Relaxed crystal structures

Th3In5 (Cmcm), relaxed in r2SCAN:
{"group": "Cmcm", "cell": {"a": 10.31, "b": 8.279, "c": 10.412}, "sites": [["Th", "4c", 0, 0.1339, 0.25], ["Th", "8e", 0.2944, 0, 0], ["In", "4c", 0, 0.52, 0.25], ["In", "8f", 0, 0.1915, 0.5512], ["In", "8g", 0.2085, 0.7847, 0.25]]}

Th5In3 (P63/mcm), relaxed in r2SCAN:
{"group": "P6_3/mcm", "cell": {"a": 9.515, "c": 6.366}, "sites": [["Th", "4d", "1/3", "2/3", 0], ["Th", "6g", 0.2436, 0, 0.25], ["In", "6g", 0.6089, 0, 0.25]]}

Th4In3 (I-43d), relaxed in r2SCAN:
{"group": "I-43d", "cell": {"a": 9.573}, "sites": [["Th", "16c", 0.0733, 0.0733, 0.0733], ["In", "12a", 0.375, 0, 0.25]]}

Th5In3 (I4/mcm), relaxed in r2SCAN:
{"group": "I4/mcm", "cell": {"a": 12.611, "c": 6.237}, "sites": [["Th", "4b", 0, 0.5, 0.25], ["Th", "16k", 0.0813, 0.2193, 0], ["In", "4a", 0, 0, 0.25], ["In", "8h", 0.1626, 0.6626, 0]]}

Th3In (P4122), relaxed in r2SCAN:
{"group": "P4_122", "cell": {"a": 7, "c": 9.939}, "sites": [["In", "4a", 0, 0.2597, 0], ["Th", "4a", 0, 0.7628, 0], ["Th", "4b", 0.5, 0.2342, 0], ["Th", "4b", 0.5, 0.7526, 0]]}

ThIn (Pbcm), relaxed in r2SCAN:
{"group": "Pbcm", "cell": {"a": 6.286, "b": 12.208, "c": 5.975}, "sites": [["Th", "4d", 0.3673, 0.0174, 0.25], ["Th", "4d", 0.1308, 0.3235, 0.25], ["In", "4d", 0.8702, 0.0895, 0.25], ["In", "4c", 0.5916, 0.25, 0]]}

Th3In2 (P4/mbm), relaxed in r2SCAN:
{"group": "P4/mbm", "cell": {"a": 8.451, "c": 4.33}, "sites": [["Th", "2a", 0, 0, 0], ["Th", "4h", 0.1763, 0.6763, 0.5], ["In", "4g", 0.3774, 0.8774, 0]]}

ThIn (Pnma), relaxed in r2SCAN:
{"group": "Pnma", "cell": {"a": 8.62, "b": 4.426, "c": 6.37}, "sites": [["Th", "4c", 0.178, 0.25, 0.1196], ["In", "4c", 0.0407, 0.25, 0.6393]]}

ThIn (Cmcm), relaxed in r2SCAN:
{"group": "Cmcm", "cell": {"a": 4.611, "b": 11.905, "c": 4.421}, "sites": [["Th", "4c", 0, 0.1438, 0.25], ["In", "4c", 0, 0.4205, 0.25]]}

Th7In9 (Amm2), relaxed in PBE:
{"group": "Amm2", "cell": {"a": 10.186, "b": 10.038, "c": 8.89}, "sites": [["Th", "2a", 0, 0, 0.122], ["Th", "2b", 0.5, 0, 0.9916], ["Th", "8f", 0.2612, 0.2676, 0.0712], ["Th", "2a", 0, 0, 0.5388], ["In", "2b", 0.5, 0, 0.5916], ["In", "4c", 0.2811, 0, 0.3027], ["In", "4c", 0.2109, 0, 0.8319], ["In", "4d", 0, 0.222, 0.8288], ["In", "4e", 0.5, 0.2097, 0.31]]}

Th3In4 (R-3), relaxed in PBE:
{"group": "R-3", "cell": {"a": 14.528, "c": 6.621}, "sites": [["Th", "18f", 0.047, 0.2117, 0.2362], ["In", "18f", 0.2685, 0.211, 0.29], ["In", "3a", 0, 0, 0], ["In", "3b", 0, 0, 0.5]]}

Th7In9 (I4/mmm), relaxed in PBE:
{"group": "I4/mmm", "cell": {"a": 9.815, "c": 9.442}, "sites": [["Th", "2a", 0, 0, 0], ["Th", "4c", 0, 0.5, 0], ["Th", "8h", 0.262, 0.262, 0], ["In", "2b", 0, 0, 0.5], ["In", "16n", 0, 0.2474, 0.244]]}

Th7In9 (Amm2), relaxed in r2SCAN:
{"group": "Amm2", "cell": {"a": 10.277, "b": 10.098, "c": 8.726}, "sites": [["Th", "2a", 0, 0, 0.122], ["Th", "2b", 0.5, 0, 0.9622], ["Th", "8f", 0.2628, 0.2725, 0.0592], ["Th", "2a", 0, 0, 0.5274], ["In", "2b", 0.5, 0, 0.5659], ["In", "4c", 0.2863, 0, 0.2844], ["In", "4c", 0.2058, 0, 0.8252], ["In", "4d", 0, 0.2186, 0.8225], ["In", "4e", 0.5, 0.2055, 0.2934]]}

Th3In5 (Cmcm), relaxed in PBE:
{"group": "Cmcm", "cell": {"a": 10.299, "b": 8.319, "c": 10.448}, "sites": [["Th", "4c", 0, 0.1246, 0.25], ["Th", "8e", 0.2916, 0, 0], ["In", "4c", 0, 0.5113, 0.25], ["In", "8f", 0, 0.196, 0.5492], ["In", "8g", 0.2108, 0.7823, 0.25]]}
